Relaxed crystal structures

CsFe2As2 (I4/mmm), relaxed in r2SCAN+rVV10:
{"group": "I4/mmm", "cell": {"a": 3.972, "c": 15.008}, "sites": [["Cs", "2a", 0, 0, 0], ["Fe", "4d", 0, 0.5, 0.25], ["As", "4e", 0, 0, 0.3408]]}

CsFe2As2 (I4/mmm), relaxed in LDA:
{"group": "I4/mmm", "cell": {"a": 3.671, "c": 14.921}, "sites": [["Cs", "2a", 0, 0, 0], ["Fe", "4d", 0, 0.5, 0.25], ["As", "4e", 0, 0, 0.341]]}

Cs2Cd3SnAs4 (Ibam), relaxed in r2SCAN+rVV10:
{"group": "Ibam", "cell": {"a": 6.303, "b": 12.537, "c": 15.026}, "sites": [["Cs", "8j", 0.2351, 0.3735, 0], ["Sn", "4a", 0, 0, 0.25], ["Cd", "4b", 0.5, 0, 0.25], ["Cd", "8g", 0, 0.2608, 0.25], ["As", "16k", 0.2304, 0.121, 0.1418]]}

Cs2Zn3SnAs4 (Ibam), relaxed in r2SCAN+rVV10:
{"group": "Ibam", "cell": {"a": 5.951, "b": 11.795, "c": 15.214}, "sites": [["Cs", "8j", 0.246, 0.3767, 0], ["Sn", "4a", 0, 0, 0.25], ["Zn", "4b", 0.5, 0, 0.25], ["Zn", "8g", 0, 0.2598, 0.25], ["As", "16k", 0.2487, 0.1283, 0.1483]]}

CsCuSnAs2 (I-4m2), relaxed in r2SCAN+rVV10:
{"group": "I-4m2", "cell": {"a": 4.154, "c": 15.337}, "sites": [["Cs", "2a", 0, 0, 0], ["Cu", "2c", 0, 0.5, 0.25], ["Sn", "2d", 0, 0.5, 0.75], ["As", "4e", 0, 0, 0.3562]]}

Cs2Zn3SnAs4 (P42/mcm), relaxed in r2SCAN+rVV10:
{"group": "P4_2/mcm", "cell": {"a": 5.922, "c": 15.191}, "sites": [["Cs", "4j", 0.2479, 0.2479, 0.5], ["Sn", "2b", 0, 0, 0.25], ["Zn", "2d", 0.5, 0.5, 0.25], ["Zn", "4e", 0, 0.5, 0.25], ["As", "8o", 0.2552, 0.2552, 0.1483]]}

CsNaSnAs2 (I-4m2), relaxed in r2SCAN+rVV10:
{"group": "I-4m2", "cell": {"a": 4.473, "c": 14.968}, "sites": [["Cs", "2a", 0, 0, 0], ["Na", "2c", 0, 0.5, 0.25], ["Sn", "2d", 0, 0.5, 0.75], ["As", "4e", 0, 0, 0.3602]]}

CsLiSnAs2 (I-4m2), relaxed in r2SCAN:
{"group": "I-4m2", "cell": {"a": 4.291, "c": 15.465}, "sites": [["Cs", "2a", 0, 0, 0], ["Li", "2c", 0, 0.5, 0.25], ["Sn", "2d", 0, 0.5, 0.75], ["As", "4e", 0, 0, 0.3535]]}
